Relaxed structures: P4/mmm BaNb4O6(100) on I4/m Ti5Te4(110)

4 cells of BaNb4O6(100) on 5 of Ti5Te4(110), with [011] along [1-13]; the film is strained by +1.7% and −3.8% in the plane and +0.7% along its normal. The learned potential PET-MAD placed the film on the substrate, for up to three pairs of terminations. DFT then relaxed up to 6 Å on each side of the interface, with the rest of the substrate held and the rest of the film rigid, and the same atoms of each slab alone.

The strained slab of P4/mmm BaNb4O6(100) alone (12 Ba, 48 Nb and 72 O atoms), relaxed in r2SCAN+rVV10:
132
Lattice="5.6065 7.1785 0 -13.0818 7.1785 0 0 0 25.6" pbc="T T F"
O -3.644 2.213 7.521
O 0.048 3.957 7.522
O -5.552 5.778 7.489
O 3.793 5.778 7.491
O -11.128 7.57 7.492
O -1.783 7.571 7.491
O -7.383 9.391 7.52
O -3.691 11.135 7.523
Nb -7.411 4.857 7.802
Nb 1.934 4.858 7.802
Nb -9.268 8.489 7.803
Nb 0.077 8.49 7.803
Nb 0.987 2.152 7.886
Nb -4.584 4.019 7.886
Nb -10.198 5.756 7.88
Nb -0.853 5.756 7.88
Nb -6.481 7.593 7.879
Nb 2.863 7.593 7.879
Nb -2.75 9.33 7.886
Nb -8.322 11.197 7.886
O -0.863 1.279 8.021
O -2.734 4.892 8.021
O -4.6 8.458 8.021
O -6.472 12.07 8.021
O -7.411 4.877 9.843
O 1.933 4.877 9.843
Nb -8.339 6.675 9.768
Nb 1.005 6.675 9.768
O -9.268 8.473 9.844
O 0.076 8.473 9.844
Nb -10.208 10.264 9.772
Nb -0.864 10.264 9.772
O 0.984 2.143 9.868
Ba -1.798 3.085 9.94
O -4.58 4.028 9.868
O -10.229 5.742 9.866
O -0.885 5.742 9.865
O -6.449 7.608 9.865
O 2.895 7.608 9.865
O -2.753 9.321 9.869
Ba -5.535 10.264 9.941
O -8.318 11.206 9.868
Ba -3.667 6.675 9.955
Ba -7.404 13.853 9.954
O -3.636 2.224 11.915
O 0.039 3.947 11.915
O -5.506 5.812 11.917
O 3.838 5.812 11.917
O -11.172 7.538 11.917
O -1.828 7.538 11.917
O -7.373 9.402 11.915
O -3.698 11.126 11.915
O -0.864 1.291 12.047
Nb 1.056 2.197 12.044
Nb -4.653 3.974 12.044
Nb -7.404 4.878 12.014
O -2.732 4.88 12.047
Nb 1.94 4.878 12.014
Nb -10.152 5.787 12.04
Nb -0.808 5.787 12.04
Nb -6.526 7.562 12.041
Nb 2.818 7.562 12.041
Nb -9.274 8.471 12.014
O -4.602 8.47 12.047
Nb 0.07 8.471 12.014
Nb -2.681 9.375 12.044
Nb -8.391 11.153 12.044
O -6.47 12.058 12.047
Nb -8.34 6.676 14.05
Nb 1.004 6.676 14.05
Nb -10.209 10.266 14.05
Nb -0.865 10.266 14.05
O 0.974 2.15 14.088
Ba -1.793 3.084 14.084
O -4.572 4.018 14.088
O -7.408 4.881 14.101
O 1.937 4.881 14.101
O -10.239 5.74 14.088
O -0.895 5.74 14.088
Ba -3.662 6.674 14.084
O -6.441 7.607 14.088
O 2.904 7.607 14.088
O -9.276 8.47 14.101
O 0.068 8.47 14.101
O -2.763 9.329 14.088
Ba -5.531 10.263 14.084
O -8.309 11.196 14.088
Ba -7.4 13.852 14.084
O -3.631 2.225 16.153
O 0.03 3.946 16.15
O -5.5 5.815 16.153
O 3.844 5.815 16.153
O -11.182 7.536 16.15
O -1.838 7.536 16.15
O -7.369 9.404 16.153
O -3.707 11.125 16.15
O -0.865 1.295 16.296
Nb 1.053 2.199 16.255
Nb -4.656 3.975 16.252
Nb -7.404 4.873 16.266
O -2.734 4.884 16.296
Nb 1.941 4.873 16.266
Nb -10.16 5.788 16.255
Nb -0.816 5.788 16.255
Nb -6.525 7.565 16.252
Nb 2.82 7.565 16.252
Nb -9.272 8.463 16.266
O -4.603 8.473 16.296
Nb 0.072 8.463 16.266
Nb -2.685 9.377 16.255
Nb -8.393 11.154 16.252
O -6.471 12.063 16.296
Ba -1.796 3.086 18.191
Nb -8.339 6.681 18.202
Ba -3.665 6.675 18.191
Nb 1.005 6.681 18.202
Nb -10.208 10.27 18.202
Ba -5.534 10.264 18.191
Nb -0.864 10.27 18.202
Ba -7.402 13.853 18.191
O 0.988 2.132 18.266
O -4.587 4.034 18.267
O -7.406 4.883 18.347
O 1.938 4.883 18.347
O -10.225 5.721 18.266
O -0.881 5.721 18.266
O -6.456 7.624 18.267
O 2.888 7.624 18.267
O -9.275 8.472 18.347
O 0.069 8.472 18.347
O -2.75 9.31 18.266
O -8.325 11.213 18.267

The strained slab of P4/mmm BaNb4O6(100) alone (12 Ba, 48 Nb and 72 O atoms), relaxed in r2SCAN+rVV10:
132
Lattice="5.6065 7.1785 0 -13.0818 7.1785 0 0 0 25.6" pbc="T T F"
O 1.846 2.979 7.276
O -9.367 6.569 7.276
O -0.023 6.569 7.276
O -1.891 10.158 7.276
Ba -1.891 1.185 7.441
O -0.987 3.82 7.354
Nb -8.432 4.774 7.408
Ba -3.76 4.774 7.441
Nb 0.912 4.774 7.408
O -6.534 5.728 7.353
O 2.81 5.728 7.353
O -12.2 7.41 7.354
O -2.856 7.41 7.354
Nb -10.301 8.363 7.408
Ba -5.629 8.363 7.441
Nb -0.957 8.363 7.408
O -8.403 9.317 7.353
O 0.942 9.317 7.353
O -4.724 10.999 7.354
Ba -7.498 11.953 7.441
O -2.826 2.979 9.333
Nb -0.895 3.889 9.339
Nb -6.626 5.66 9.339
Nb 2.718 5.66 9.339
O -4.695 6.568 9.333
O 4.65 6.568 9.333
Nb -12.108 7.478 9.339
Nb -2.763 7.478 9.339
Nb -8.495 9.249 9.339
Nb 0.85 9.249 9.339
O -6.563 10.158 9.333
Nb -4.632 11.067 9.339
Nb 1.846 2.981 9.357
Nb -9.367 6.57 9.357
Nb -0.023 6.57 9.357
Nb -1.892 10.16 9.357
O -0.058 2.043 9.487
O -5.593 3.916 9.487
O -1.927 5.632 9.487
O -7.462 7.505 9.487
O 1.882 7.505 9.487
O -3.796 9.221 9.487
O -9.331 11.095 9.487
O -5.665 12.81 9.487
Ba -1.892 1.186 11.492
O 1.847 2.978 11.516
O -0.983 3.832 11.544
Ba -3.76 4.775 11.492
O -6.537 5.717 11.543
O 2.807 5.717 11.543
O -9.366 6.568 11.516
O -0.022 6.568 11.516
O -12.196 7.421 11.544
O -2.852 7.421 11.544
Ba -5.629 8.365 11.492
O -8.406 9.306 11.543
O 0.938 9.306 11.543
O -1.89 10.157 11.516
O -4.721 11.011 11.544
Ba -7.498 11.954 11.492
Nb -8.432 4.773 11.568
Nb 0.913 4.773 11.568
Nb -10.3 8.363 11.568
Nb -0.956 8.363 11.568
O -0.068 2.055 13.632
O -2.826 2.986 13.592
Nb 1.849 2.975 13.605
O -5.585 3.909 13.633
Nb -0.922 3.889 13.59
O -1.937 5.644 13.632
Nb -6.602 5.664 13.59
Nb 2.742 5.664 13.59
Nb -9.364 6.564 13.605
O -4.695 6.576 13.592
Nb -0.02 6.564 13.605
O 4.649 6.576 13.592
Nb -12.134 7.479 13.59
O -7.454 7.499 13.633
Nb -2.79 7.478 13.59
O 1.89 7.499 13.633
O -3.806 9.233 13.632
Nb -8.471 9.253 13.59
Nb 0.873 9.253 13.59
O -6.564 10.165 13.592
Nb -1.889 10.153 13.605
O -9.323 11.088 13.633
Nb -4.659 11.068 13.59
O -5.675 12.823 13.632
Ba -1.889 1.19 15.646
Ba -3.758 4.779 15.646
Ba -5.626 8.368 15.646
Ba -7.495 11.958 15.646
O 1.843 2.975 15.738
O -9.37 6.564 15.738
O -0.026 6.564 15.738
O -1.895 10.154 15.738
O -0.992 3.848 15.752
Nb -8.428 4.774 15.847
Nb 0.916 4.774 15.847
O -6.529 5.706 15.752
O 2.815 5.706 15.752
O -12.205 7.437 15.752
O -2.861 7.437 15.752
Nb -10.297 8.363 15.847
Nb -0.953 8.363 15.847
O -8.398 9.295 15.752
O 0.947 9.295 15.752
O -4.729 11.026 15.752
O -2.837 2.994 17.603
O -4.706 6.583 17.603
O 4.638 6.583 17.603
O -6.575 10.172 17.603
Nb 1.85 2.967 17.812
Nb -0.96 3.893 17.751
Nb -6.577 5.67 17.753
Nb 2.768 5.67 17.753
Nb -9.363 6.557 17.812
Nb -0.019 6.557 17.812
Nb -12.173 7.482 17.751
Nb -2.829 7.482 17.751
Nb -8.445 9.259 17.753
Nb 0.899 9.259 17.753
Nb -1.888 10.146 17.812
Nb -4.698 11.071 17.751
O 0.039 2.155 18.322
O -5.714 3.822 18.345
O -1.829 5.745 18.322
O -7.583 7.412 18.345
O 1.761 7.412 18.345
O -3.698 9.334 18.322
O -9.452 11.001 18.345
O -5.567 12.923 18.322
